Relaxed structures from a DFT study of a vacancy of Se in free-standing monolayer GaSe

They can include metastable forms and reference structures, such as a clean host or a free molecule. Learned potentials proposed many of the starting structures, and made any amorphous part.

A slab (Ga72Se71, charge +2), relaxed in r2SCAN+rVV10:
143
Lattice="22.5035 0 0 -11.2517 19.4886 0 0 0 21" pbc="T T F"
Se 0.001 2.166 8.11
Se 3.789 2.157 8.089
Se 7.514 2.166 8.137
Se 11.252 2.166 8.144
Se 14.99 2.166 8.136
Se 18.716 2.158 8.092
Se 5.639 5.422 8.136
Se 9.381 5.416 8.142
Se 13.122 5.416 8.142
Se 16.864 5.422 8.135
Se -1.886 5.451 8.092
Se 1.887 5.452 8.09
Se -3.757 8.673 8.137
Se 0 8.678 8.129
Se 3.757 8.674 8.137
Se 7.505 8.665 8.143
Se 11.252 8.662 8.144
Se 14.998 8.666 8.142
Se -5.626 11.91 8.144
Se -1.876 11.914 8.14
Se 1.876 11.914 8.141
Se 5.626 11.91 8.144
Se 9.376 11.905 8.142
Se 13.128 11.905 8.142
Se -7.495 15.147 8.136
Se 7.495 15.147 8.137
Se 11.252 15.142 8.135
Se -3.748 15.156 8.141
Se 0 15.158 8.142
Se 3.747 15.156 8.14
Se -9.351 18.379 8.092
Se -5.612 18.398 8.128
Se -1.871 18.405 8.14
Se 1.871 18.405 8.141
Se 5.612 18.398 8.128
Se 9.351 18.379 8.091
Ga 1.911 3.27 9.139
Ga 20.595 3.269 9.141
Ga 11.251 19.451 9.141
Ga 7.516 -0.001 9.298
Ga 11.252 0.001 9.307
Ga 14.988 -0.001 9.298
Ga 5.658 3.26 9.282
Ga 9.388 3.257 9.306
Ga 13.116 3.256 9.306
Ga 16.844 3.261 9.282
Ga 0 6.52 9.255
Ga 3.777 6.52 9.282
Ga 7.522 6.508 9.305
Ga 11.251 6.503 9.309
Ga 14.982 6.509 9.304
Ga 18.725 6.519 9.282
Ga 9.382 9.742 9.309
Ga 13.122 9.742 9.309
Ga -1.881 9.758 9.299
Ga 1.882 9.758 9.299
Ga 5.639 9.751 9.307
Ga 16.865 9.751 9.306
Ga -3.751 12.992 9.307
Ga 0 12.997 9.306
Ga 3.751 12.993 9.307
Ga 7.502 12.979 9.306
Ga 11.251 12.969 9.305
Ga 15.001 12.979 9.306
Ga -5.618 16.229 9.298
Ga -1.872 16.239 9.306
Ga 1.872 16.239 9.306
Ga 5.617 16.229 9.298
Ga 9.371 16.206 9.282
Ga 13.134 16.206 9.281
Ga -7.481 19.478 9.255
Ga 7.481 19.477 9.255
Ga 2.259 3.469 11.544
Ga 20.248 3.468 11.545
Ga 11.251 19.05 11.545
Ga 11.251 0.001 11.74
Ga 14.993 -0.002 11.73
Ga 5.684 3.274 11.722
Ga 9.389 3.259 11.74
Ga 13.114 3.258 11.74
Ga 16.817 3.275 11.722
Ga 0 6.514 11.686
Ga 3.802 6.536 11.723
Ga 7.527 6.511 11.739
Ga 11.251 6.503 11.743
Ga 14.976 6.512 11.738
Ga 18.7 6.536 11.722
Ga 9.382 9.742 11.743
Ga 13.122 9.741 11.743
Ga -1.877 9.754 11.731
Ga 1.878 9.754 11.731
Ga 5.64 9.751 11.741
Ga 16.863 9.751 11.74
Ga -3.751 12.993 11.74
Ga 0 12.996 11.739
Ga 3.751 12.993 11.74
Ga 7.503 12.977 11.74
Ga 11.251 12.963 11.738
Ga 15 12.977 11.74
Ga -5.62 16.235 11.73
Ga -1.873 16.24 11.739
Ga 1.873 16.24 11.739
Ga 5.619 16.235 11.73
Ga 9.369 16.177 11.722
Ga 13.135 16.175 11.722
Ga -7.485 19.481 11.685
Ga -3.742 19.486 11.73
Ga 7.486 19.48 11.685
Se 3.731 2.162 12.887
Se 7.5 2.164 12.903
Se 11.251 2.166 12.907
Se 15.002 2.164 12.904
Se 18.772 2.163 12.885
Se -1.864 5.4 12.885
Se 1.863 5.399 12.886
Se 5.634 5.419 12.899
Se 9.379 5.415 12.91
Se 13.124 5.415 12.909
Se 16.869 5.419 12.899
Se 0 8.64 12.884
Se -3.749 8.663 12.903
Se 3.749 8.663 12.905
Se 7.504 8.664 12.909
Se 11.252 8.662 12.911
Se 15 8.664 12.91
Se -5.626 11.91 12.907
Se -1.874 11.906 12.903
Se 1.874 11.906 12.903
Se 5.625 11.911 12.908
Se 9.376 11.907 12.91
Se 13.127 11.907 12.909
Se 11.252 15.149 12.899
Se -7.499 15.159 12.904
Se -3.754 15.162 12.902
Se 0 15.159 12.904
Se 3.754 15.162 12.903
Se 7.499 15.16 12.903
Se -9.383 18.424 12.884
Se -5.645 18.417 12.883
Se -1.88 18.408 12.903
Se 1.88 18.408 12.902
Se 5.645 18.417 12.883
Se 9.383 18.424 12.886

A slab (Ga72Se71), relaxed in r2SCAN+rVV10:
143
Lattice="22.5035 0 0 -11.2517 19.4886 0 0 0 21" pbc="T T F"
Se 0.002 2.165 7.95
Se 3.757 2.156 8.207
Se 18.748 2.159 8.213
Se -1.871 5.422 8.21
Se 1.871 5.42 8.208
Se 0 8.681 8.233
Se -9.367 18.407 8.211
Se -5.608 18.395 8.233
Se 5.61 18.397 8.235
Se 9.37 18.409 8.213
Se 7.501 2.166 8.274
Se 11.253 2.17 8.294
Se 15.004 2.167 8.276
Se 5.632 5.416 8.254
Se 9.378 5.415 8.296
Se 13.125 5.416 8.296
Se 16.871 5.417 8.256
Se -3.751 8.659 8.275
Se 3.752 8.659 8.275
Se 7.504 8.662 8.296
Se 11.252 8.663 8.305
Se 14.999 8.663 8.296
Se -5.63 11.908 8.294
Se -1.877 11.913 8.277
Se 1.879 11.913 8.277
Se 5.631 11.908 8.295
Se 9.377 11.909 8.296
Se 13.126 11.909 8.296
Se -7.503 15.159 8.276
Se -3.748 15.153 8.277
Se 0.001 15.157 8.282
Se 3.75 15.154 8.278
Se 7.505 15.16 8.278
Se 11.252 15.154 8.257
Se -1.869 18.405 8.277
Se 1.872 18.406 8.278
Ga 0.002 0.092 9.277
Ga -1.793 3.202 9.262
Ga 1.802 3.203 9.269
Ga 11.253 -0.001 9.444
Ga 5.604 3.246 9.403
Ga 9.37 3.246 9.449
Ga 13.134 3.247 9.45
Ga 16.898 3.249 9.406
Ga -3.74 6.477 9.406
Ga 0.002 6.51 9.373
Ga 3.739 6.476 9.403
Ga 7.494 6.492 9.445
Ga 15.008 6.493 9.445
Ga -5.621 9.739 9.449
Ga -1.869 9.742 9.424
Ga 1.87 9.743 9.424
Ga 5.621 9.739 9.45
Ga -7.503 13.001 9.45
Ga -3.749 12.992 9.443
Ga 0.001 12.991 9.439
Ga 3.751 12.993 9.444
Ga 11.252 13.002 9.446
Ga -5.623 16.247 9.424
Ga -1.875 16.24 9.439
Ga 1.877 16.24 9.44
Ga 5.625 16.247 9.426
Ga -9.387 16.262 9.406
Ga 9.389 16.263 9.408
Ga -7.488 19.481 9.375
Ga -3.754 19.483 9.423
Ga 3.756 19.484 9.425
Ga 7.49 19.482 9.376
Ga 11.251 6.496 9.461
Ga 9.375 9.746 9.462
Ga 13.128 9.747 9.462
Ga 7.504 13.001 9.451
Ga 0.012 0.382 11.725
Ga 1.552 3.048 11.718
Ga -1.583 3.079 11.714
Ga 3.74 0.008 11.804
Ga 18.769 0.007 11.804
Ga 5.541 3.244 11.832
Ga 16.958 3.247 11.836
Ga -3.708 6.427 11.835
Ga 3.702 6.418 11.833
Ga 0.002 6.477 11.801
Ga -9.415 16.318 11.836
Ga 9.419 16.323 11.837
Ga 7.483 -0.001 11.856
Ga 11.253 0 11.874
Ga 15.023 0 11.858
Ga 9.352 3.243 11.881
Ga 13.15 3.244 11.882
Ga 7.48 6.484 11.878
Ga 11.25 6.492 11.893
Ga 15.02 6.487 11.878
Ga -5.61 9.726 11.881
Ga -1.863 9.726 11.856
Ga 1.865 9.725 11.856
Ga 5.608 9.724 11.882
Ga 9.371 9.748 11.894
Ga 13.131 9.749 11.893
Ga -7.509 13.017 11.881
Ga -3.75 12.992 11.874
Ga 0.001 12.986 11.871
Ga 3.751 12.992 11.875
Ga 7.51 13.018 11.883
Ga 11.251 13.018 11.879
Ga -1.879 16.243 11.871
Ga 1.881 16.242 11.872
Ga -5.634 16.258 11.856
Ga 5.637 16.259 11.858
Se 3.581 2.174 12.91
Se 18.919 2.177 12.912
Se 1.795 5.249 12.906
Se -1.8 5.262 12.912
Se -9.467 18.551 12.913
Se 9.476 18.558 12.911
Se 7.436 2.166 13.005
Se 11.251 2.166 13.032
Se 15.065 2.167 13.008
Se 5.587 5.39 13.016
Se 9.361 5.408 13.041
Se 13.14 5.409 13.042
Se 16.914 5.393 13.017
Se -3.719 8.605 13.007
Se 0.001 8.62 13.009
Se 3.718 8.6 13.005
Se 7.488 8.651 13.041
Se 11.251 8.662 13.05
Se 15.014 8.653 13.042
Se -5.627 11.91 13.031
Se -1.875 11.893 13.025
Se 1.876 11.893 13.025
Se 5.627 11.909 13.032
Se 9.379 11.926 13.042
Se 13.124 11.927 13.042
Se -7.534 15.215 13.007
Se -3.762 15.165 13.025
Se 0.001 15.157 13.028
Se 3.765 15.165 13.026
Se 7.537 15.216 13.007
Se 11.252 15.204 13.018
Se -5.656 18.424 13.01
Se -1.887 18.413 13.025
Se 1.889 18.413 13.026
Se 5.66 18.426 13.012

A slab (Ga72Se71, charge +1, net moment 1 μB), relaxed in r2SCAN+rVV10:
143
Lattice="22.5035 0 0 -11.2517 19.4886 0 0 0 21" pbc="T T F"
Se 0.001 2.165 8.003
Se 3.781 2.152 8.164
Se 7.511 2.165 8.219
Se 11.253 2.168 8.236
Se 14.996 2.166 8.219
Se 18.726 2.156 8.167
Se -1.88 5.443 8.168
Se 1.88 5.444 8.163
Se 5.641 5.421 8.205
Se 9.382 5.415 8.235
Se 13.123 5.415 8.235
Se 16.866 5.421 8.206
Se -3.755 8.667 8.219
Se 0 8.686 8.188
Se 3.756 8.669 8.217
Se 7.506 8.665 8.235
Se 11.252 8.662 8.242
Se 14.999 8.665 8.235
Se -5.628 11.909 8.235
Se -1.877 11.914 8.224
Se 1.878 11.915 8.223
Se 5.629 11.909 8.236
Se 9.377 11.906 8.235
Se 13.128 11.906 8.235
Se 11.252 15.145 8.208
Se -7.498 15.152 8.22
Se -3.747 15.153 8.224
Se 0.001 15.158 8.227
Se 3.749 15.154 8.224
Se 7.5 15.153 8.219
Se -9.353 18.388 8.169
Se -5.605 18.394 8.19
Se -1.869 18.405 8.224
Se 1.872 18.406 8.224
Se 5.608 18.395 8.188
Se 9.355 18.39 8.17
Ga 0.002 0.034 9.19
Ga -1.844 3.231 9.181
Ga 1.851 3.233 9.182
Ga 0.001 6.527 9.327
Ga -7.475 19.473 9.331
Ga 7.476 19.476 9.329
Ga 11.253 0 9.392
Ga 5.64 3.258 9.356
Ga 9.38 3.251 9.395
Ga 13.125 3.251 9.394
Ga 16.865 3.259 9.358
Ga 3.767 6.502 9.355
Ga 7.511 6.502 9.39
Ga 11.252 6.498 9.402
Ga 14.994 6.502 9.39
Ga 18.737 6.502 9.359
Ga 5.631 9.745 9.394
Ga 9.379 9.744 9.403
Ga 13.125 9.744 9.402
Ga 16.874 9.745 9.394
Ga -1.875 9.751 9.375
Ga 1.876 9.752 9.374
Ga -3.75 12.992 9.391
Ga 0.001 12.994 9.387
Ga 3.751 12.993 9.391
Ga 7.503 12.99 9.395
Ga 11.252 12.984 9.391
Ga 15.001 12.989 9.395
Ga -5.619 16.237 9.376
Ga -1.873 16.239 9.388
Ga 1.875 16.24 9.388
Ga 5.622 16.238 9.375
Ga 9.38 16.227 9.36
Ga 13.124 16.226 9.361
Ga -3.743 19.484 9.376
Ga 3.747 19.485 9.375
Ga 0.012 0.026 11.638
Ga 1.859 3.225 11.631
Ga 20.612 3.255 11.627
Ga 7.497 -0.001 11.808
Ga 11.254 0 11.823
Ga 15.011 -0.001 11.808
Ga 9.369 3.249 11.828
Ga 13.134 3.25 11.827
Ga 5.614 3.261 11.789
Ga 16.887 3.262 11.791
Ga 0.002 6.501 11.754
Ga 3.754 6.474 11.787
Ga 7.503 6.497 11.823
Ga 11.252 6.496 11.835
Ga 14.999 6.499 11.823
Ga 18.746 6.481 11.792
Ga -5.624 9.738 11.827
Ga -1.869 9.739 11.808
Ga 1.872 9.738 11.807
Ga 5.623 9.736 11.827
Ga 9.376 9.745 11.835
Ga 13.127 9.746 11.835
Ga -7.506 12.999 11.828
Ga -3.75 12.992 11.823
Ga 0.001 12.99 11.82
Ga 3.751 12.992 11.823
Ga 7.507 13 11.828
Ga 11.252 12.992 11.824
Ga -5.626 16.246 11.809
Ga -1.876 16.241 11.821
Ga 1.878 16.241 11.82
Ga 5.629 16.246 11.807
Ga 13.11 16.248 11.793
Ga 9.396 16.25 11.792
Ga -7.491 19.485 11.758
Ga 7.498 19.484 11.755
Se 3.658 2.171 12.891
Se 18.844 2.171 12.896
Se -1.833 5.329 12.894
Se 1.832 5.319 12.884
Se -9.426 18.487 12.896
Se 9.435 18.494 12.89
Se 7.467 2.164 12.97
Se 11.252 2.165 12.986
Se 15.036 2.164 12.971
Se 5.609 5.404 12.97
Se 9.37 5.411 12.991
Se 13.134 5.411 12.991
Se 16.892 5.405 12.972
Se -3.733 8.634 12.97
Se 0.001 8.63 12.961
Se 3.732 8.629 12.968
Se 7.496 8.657 12.991
Se 11.252 8.662 12.997
Se 15.007 8.658 12.991
Se -5.626 11.91 12.985
Se -1.873 11.898 12.978
Se 1.875 11.898 12.977
Se 5.627 11.91 12.985
Se 9.378 11.918 12.992
Se 13.126 11.918 12.992
Se -7.516 15.188 12.971
Se -3.758 15.163 12.978
Se 0.002 15.158 12.98
Se 3.761 15.163 12.978
Se 7.519 15.19 12.97
Se 11.252 15.178 12.973
Se -5.647 18.419 12.963
Se -1.883 18.41 12.978
Se 1.887 18.411 12.978
Se 5.654 18.421 12.961

A slab (Ga72Se71, charge -1, net moment 1 μB), relaxed in r2SCAN+rVV10:
143
Lattice="22.5035 0 0 -11.2517 19.4886 0 0 0 21" pbc="T T F"
Se -0.042 2.142 7.983
Se 14.998 2.174 8.24
Se 18.735 2.168 8.153
Se 16.867 5.422 8.211
Se -1.874 5.452 8.161
Se -3.751 8.677 8.22
Se 0.005 8.677 8.219
Se 14.993 8.662 8.236
Se -5.622 11.912 8.227
Se -1.866 11.92 8.235
Se 1.885 11.914 8.246
Se 13.123 11.902 8.236
Se -7.488 15.15 8.219
Se 11.254 15.145 8.211
Se -3.737 15.161 8.235
Se 0.013 15.165 8.245
Se 3.76 15.159 8.243
Se 7.507 15.15 8.241
Se -9.344 18.389 8.162
Se -5.61 18.403 8.218
Se -1.866 18.412 8.246
Se 1.882 18.413 8.243
Se 5.624 18.405 8.204
Se 9.37 18.389 8.153
Se 3.703 2.159 8.253
Se 7.471 2.166 8.268
Se 11.238 2.171 8.264
Se 1.845 5.376 8.253
Se 5.596 5.396 8.261
Se 9.351 5.406 8.271
Se 13.11 5.412 8.251
Se 3.736 8.635 8.269
Se 7.481 8.644 8.271
Se 11.235 8.652 8.257
Se 5.624 11.895 8.265
Se 9.366 11.896 8.251
Ga 0.01 0.041 9.279
Ga 18.774 0.012 9.329
Ga -1.836 3.237 9.279
Ga 11.259 0 9.41
Ga 15.022 0.004 9.389
Ga 1.728 3.163 9.393
Ga 5.563 3.229 9.428
Ga 9.348 3.237 9.427
Ga 13.127 3.245 9.411
Ga 16.909 3.248 9.366
Ga -3.738 6.492 9.355
Ga -0.016 6.501 9.386
Ga 3.702 6.451 9.428
Ga 7.461 6.473 9.429
Ga 11.233 6.486 9.417
Ga 15.002 6.492 9.39
Ga -5.624 9.746 9.385
Ga -1.866 9.745 9.384
Ga 1.866 9.743 9.407
Ga 5.602 9.726 9.428
Ga 9.358 9.734 9.418
Ga 13.119 9.74 9.4
Ga -7.499 12.994 9.384
Ga -3.745 12.996 9.39
Ga 0.009 12.997 9.4
Ga 3.754 12.998 9.411
Ga 7.499 12.995 9.412
Ga 11.248 12.995 9.39
Ga -5.621 16.248 9.383
Ga -1.866 16.246 9.4
Ga 1.889 16.249 9.402
Ga -9.374 16.254 9.354
Ga 5.639 16.256 9.389
Ga 9.392 16.268 9.365
Ga -7.505 19.473 9.386
Ga -3.756 19.481 9.405
Ga 0.213 0.3 11.732
Ga -1.511 3.282 11.732
Ga 3.75 0.001 11.821
Ga 11.272 0.003 11.841
Ga 15.058 0.015 11.82
Ga 18.849 0.056 11.759
Ga 1.185 2.848 11.781
Ga 13.157 3.245 11.843
Ga 17.001 3.256 11.797
Ga -3.733 6.491 11.786
Ga 0 6.494 11.822
Ga 11.233 6.483 11.848
Ga 15.009 6.487 11.821
Ga -5.622 9.746 11.815
Ga -1.864 9.743 11.817
Ga 1.869 9.742 11.838
Ga 9.355 9.735 11.849
Ga 13.121 9.741 11.831
Ga -7.498 12.996 11.815
Ga -3.744 12.996 11.82
Ga 0.014 12.999 11.832
Ga 3.763 13.009 11.841
Ga 7.513 13.02 11.843
Ga 11.247 13.003 11.821
Ga -1.862 16.249 11.832
Ga -9.372 16.258 11.785
Ga -5.621 16.251 11.816
Ga 1.903 16.256 11.834
Ga 5.666 16.282 11.82
Ga 9.445 16.344 11.797
Ga -3.755 19.484 11.837
Ga 5.471 3.209 11.858
Ga 9.335 3.233 11.859
Ga 3.64 6.381 11.858
Ga 7.444 6.463 11.861
Ga 5.592 9.716 11.859
Se 3.529 2.151 12.911
Se 18.97 2.224 12.867
Se 1.751 5.227 12.911
Se -1.881 5.424 12.945
Se -9.37 18.396 12.944
Se 9.536 18.566 12.867
Se 7.432 2.156 12.991
Se 11.258 2.168 12.995
Se 15.083 2.183 12.963
Se 5.565 5.378 13.017
Se 9.351 5.404 13.009
Se 13.131 5.414 12.993
Se 16.899 5.417 12.96
Se 3.708 8.606 12.991
Se 7.48 8.644 13.009
Se -3.748 8.662 12.96
Se -0.003 8.669 12.99
Se 11.244 8.658 12.997
Se 15.006 8.659 12.977
Se -5.623 11.912 12.976
Se -1.869 11.914 12.978
Se 1.887 11.92 12.994
Se 5.632 11.914 12.996
Se 9.379 11.913 12.994
Se 13.127 11.914 12.976
Se -7.499 15.16 12.96
Se -3.743 15.161 12.977
Se 0.02 15.17 12.987
Se 3.789 15.186 12.986
Se 7.557 15.22 12.962
Se 11.266 15.175 12.96
Se -5.621 18.4 12.988
Se -1.86 18.411 12.993
Se 1.919 18.425 12.986
Se 5.714 18.457 12.955

A slab (Ga72Se71, charge -1, net moment 1 μB), relaxed in r2SCAN+rVV10:
143
Lattice="22.5035 0 0 -11.2517 19.4886 0 0 0 21" pbc="T T F"
Se 0.041 2.142 7.984
Se 3.766 2.169 8.16
Se 7.503 2.175 8.245
Se 18.799 2.159 8.249
Se 5.634 5.421 8.217
Se 1.874 5.45 8.168
Se -0.005 8.676 8.221
Se 3.75 8.676 8.225
Se 7.508 8.66 8.24
Se -1.885 11.914 8.247
Se 1.866 11.919 8.238
Se 5.621 11.911 8.229
Se 9.38 11.901 8.237
Se 13.136 11.895 8.25
Se 7.487 15.148 8.219
Se 11.25 15.145 8.21
Se -7.507 15.15 8.24
Se -3.76 15.16 8.243
Se -0.013 15.165 8.246
Se 3.736 15.16 8.236
Se -9.371 18.39 8.155
Se -5.625 18.406 8.206
Se -1.882 18.414 8.244
Se 1.865 18.412 8.246
Se 5.609 18.403 8.216
Se 9.343 18.388 8.159
Se 11.264 2.171 8.267
Se 15.031 2.167 8.268
Se -1.846 5.377 8.253
Se 9.391 5.411 8.254
Se 13.15 5.405 8.272
Se 16.906 5.397 8.261
Se -3.736 8.635 8.269
Se 15.021 8.644 8.27
Se 11.267 8.651 8.258
Se -5.624 11.895 8.264
Ga -0.012 0.04 9.28
Ga 3.729 0.011 9.334
Ga 1.832 3.236 9.285
Ga 7.481 0.003 9.392
Ga 11.245 0 9.412
Ga -1.73 3.164 9.392
Ga 5.593 3.248 9.373
Ga 9.375 3.245 9.415
Ga 13.155 3.237 9.428
Ga 16.94 3.228 9.426
Ga -3.703 6.452 9.428
Ga 0.014 6.501 9.389
Ga 3.737 6.492 9.362
Ga 7.5 6.491 9.395
Ga 11.269 6.485 9.419
Ga 15.042 6.473 9.428
Ga -5.602 9.725 9.426
Ga -1.867 9.743 9.407
Ga 1.866 9.745 9.388
Ga 5.623 9.746 9.389
Ga 9.383 9.739 9.402
Ga 13.144 9.733 9.417
Ga -7.499 12.994 9.41
Ga -3.754 12.998 9.411
Ga -0.01 12.997 9.402
Ga 3.745 12.995 9.392
Ga 7.498 12.993 9.385
Ga 11.255 12.995 9.389
Ga -1.889 16.249 9.403
Ga 1.867 16.247 9.401
Ga 5.621 16.248 9.383
Ga -9.393 16.268 9.365
Ga -5.639 16.256 9.389
Ga 9.373 16.254 9.352
Ga 3.756 19.482 9.405
Ga 7.504 19.474 9.381
Ga 22.296 0.302 11.733
Ga 1.509 3.279 11.738
Ga 7.445 0.015 11.823
Ga 11.231 0.003 11.842
Ga 18.755 0.003 11.817
Ga 3.654 0.056 11.763
Ga -1.188 2.851 11.781
Ga 9.346 3.244 11.846
Ga 5.501 3.256 11.804
Ga -0.002 6.495 11.824
Ga 3.732 6.49 11.792
Ga 7.493 6.487 11.826
Ga -1.869 9.743 11.839
Ga 1.864 9.744 11.821
Ga 5.62 9.746 11.819
Ga 9.382 9.741 11.833
Ga 13.148 9.735 11.848
Ga -7.513 13.02 11.842
Ga -3.763 13.01 11.841
Ga -0.013 13 11.834
Ga 3.744 12.997 11.823
Ga 7.498 12.996 11.816
Ga 11.256 13.003 11.82
Ga 1.863 16.249 11.833
Ga -5.666 16.282 11.82
Ga -1.902 16.257 11.835
Ga 5.622 16.251 11.815
Ga 9.374 16.26 11.783
Ga 13.059 16.343 11.797
Ga 3.756 19.485 11.836
Ga 13.169 3.233 11.859
Ga 17.034 3.211 11.856
Ga -3.64 6.383 11.858
Ga 11.27 6.482 11.85
Ga 15.06 6.463 11.86
Ga -5.592 9.717 11.858
Se 3.532 2.223 12.873
Se 18.976 2.151 12.91
Se -1.753 5.229 12.913
Se 1.878 5.422 12.949
Se 9.372 18.399 12.941
Se -9.536 18.564 12.869
Se 7.42 2.182 12.966
Se 11.246 2.168 12.997
Se 15.073 2.157 12.989
Se 5.603 5.417 12.967
Se 9.372 5.414 12.997
Se 13.153 5.404 13.009
Se 16.938 5.379 13.016
Se -3.709 8.607 12.991
Se 15.023 8.645 13.008
Se 0.001 8.669 12.992
Se 3.747 8.662 12.965
Se 7.497 8.66 12.98
Se 11.259 8.658 12.998
Se -5.632 11.914 12.995
Se -1.888 11.921 12.995
Se 1.869 11.916 12.98
Se 5.623 11.913 12.979
Se 9.377 11.915 12.977
Se 13.124 11.913 12.993
Se -7.557 15.218 12.962
Se -3.789 15.186 12.987
Se -0.02 15.17 12.988
Se 3.745 15.162 12.978
Se 7.501 15.162 12.959
Se 11.238 15.175 12.959
Se -1.918 18.425 12.988
Se 1.862 18.412 12.994
Se 5.623 18.401 12.986
Se -5.714 18.456 12.957

A slab (Ga72Se71, charge -1, net moment 1 μB), relaxed in HSE06:
143
Lattice="22.6561 0 0 -11.328 19.6207 0 0 0 21" pbc="T T F"
Se -0.042 2.157 7.976
Se 3.731 2.173 8.246
Se 15.101 2.189 8.239
Se 18.862 2.183 8.151
Se 1.859 5.415 8.246
Se 13.199 5.449 8.249
Se -1.887 5.492 8.154
Se 16.982 5.459 8.209
Se -3.776 8.738 8.216
Se 0.006 8.736 8.217
Se 15.095 8.721 8.234
Se -5.659 11.994 8.223
Se -1.877 12.002 8.232
Se 1.899 11.996 8.244
Se 13.212 11.983 8.234
Se 11.331 15.249 8.211
Se -7.537 15.252 8.217
Se -3.761 15.264 8.232
Se 0.015 15.269 8.242
Se 3.787 15.263 8.242
Se 7.559 15.254 8.24
Se -9.404 18.512 8.156
Se -5.647 18.528 8.217
Se -1.878 18.538 8.244
Se 1.896 18.539 8.242
Se 5.664 18.531 8.205
Se 9.435 18.515 8.151
Se 7.523 2.181 8.267
Se 11.315 2.186 8.263
Se 5.634 5.433 8.262
Se 9.415 5.442 8.27
Se 3.763 8.694 8.267
Se 7.532 8.703 8.271
Se 11.311 8.711 8.256
Se 5.663 11.977 8.264
Se 9.43 11.977 8.25
Ga 0.013 0.041 9.265
Ga 18.903 0.013 9.323
Ga -1.847 3.263 9.262
Ga -3.763 6.538 9.344
Ga -9.435 16.364 9.346
Ga 11.336 0 9.402
Ga 15.125 0.004 9.382
Ga 1.743 3.187 9.377
Ga 5.602 3.249 9.42
Ga 9.412 3.259 9.419
Ga 13.217 3.268 9.403
Ga 17.024 3.271 9.358
Ga -0.015 6.543 9.376
Ga 3.726 6.496 9.421
Ga 7.511 6.517 9.421
Ga 11.31 6.53 9.41
Ga 15.104 6.536 9.381
Ga -5.662 9.813 9.375
Ga -1.878 9.812 9.374
Ga 1.88 9.81 9.398
Ga 5.64 9.792 9.42
Ga 9.421 9.8 9.41
Ga 13.208 9.806 9.391
Ga -7.548 13.082 9.375
Ga -3.769 13.084 9.38
Ga 0.011 13.086 9.391
Ga 3.78 13.087 9.403
Ga 7.55 13.083 9.404
Ga 11.324 13.083 9.382
Ga -5.657 16.358 9.374
Ga -1.878 16.357 9.391
Ga 1.903 16.359 9.394
Ga 5.678 16.367 9.382
Ga 9.457 16.379 9.359
Ga -7.557 19.606 9.377
Ga -3.78 19.614 9.397
Ga 0.219 0.291 11.745
Ga -1.534 3.313 11.743
Ga 3.773 0.003 11.837
Ga 15.161 0.016 11.837
Ga 18.98 0.058 11.777
Ga 1.204 2.868 11.79
Ga 17.114 3.279 11.813
Ga -3.758 6.538 11.8
Ga 0.001 6.534 11.836
Ga 15.111 6.532 11.837
Ga -5.659 9.813 11.83
Ga -1.876 9.809 11.831
Ga 13.21 9.807 11.847
Ga -7.547 13.083 11.83
Ga -3.768 13.085 11.835
Ga 0.014 13.088 11.847
Ga 11.325 13.092 11.838
Ga -9.432 16.368 11.801
Ga -5.658 16.361 11.832
Ga -1.874 16.359 11.847
Ga 5.706 16.392 11.838
Ga 9.51 16.455 11.815
Ga 11.349 0.003 11.858
Ga 5.51 3.228 11.875
Ga 9.399 3.254 11.875
Ga 13.246 3.267 11.859
Ga 3.661 6.425 11.876
Ga 7.494 6.507 11.878
Ga 11.309 6.527 11.865
Ga 1.882 9.807 11.854
Ga 5.629 9.782 11.876
Ga 9.419 9.802 11.866
Ga 3.789 13.097 11.858
Ga 7.564 13.109 11.86
Ga 1.916 16.367 11.851
Ga -3.781 19.616 11.854
Se 3.556 2.164 12.922
Se 19.095 2.24 12.877
Se 1.762 5.263 12.92
Se 9.602 18.691 12.878
Se 7.485 2.17 13.001
Se 11.335 2.183 13.005
Se 15.184 2.199 12.972
Se 5.601 5.414 13.024
Se 9.414 5.441 13.019
Se -1.895 5.464 12.956
Se 13.221 5.451 13.003
Se 17.015 5.455 12.968
Se -3.774 8.723 12.968
Se -0.003 8.726 12.996
Se 3.733 8.666 13.001
Se 7.531 8.703 13.019
Se 11.321 8.717 13.007
Se 15.108 8.719 12.985
Se -5.66 11.993 12.984
Se -1.881 11.995 12.986
Se 1.9 12.001 13.003
Se 5.67 11.995 13.006
Se 9.443 11.994 13.004
Se 13.217 11.995 12.986
Se -7.548 15.261 12.969
Se -3.767 15.263 12.986
Se 0.021 15.272 12.996
Se 3.815 15.289 12.996
Se 7.609 15.322 12.973
Se 11.344 15.279 12.969
Se -9.43 18.518 12.957
Se -5.659 18.524 12.996
Se -1.872 18.535 13.003
Se 1.932 18.55 12.996
Se 5.753 18.582 12.964
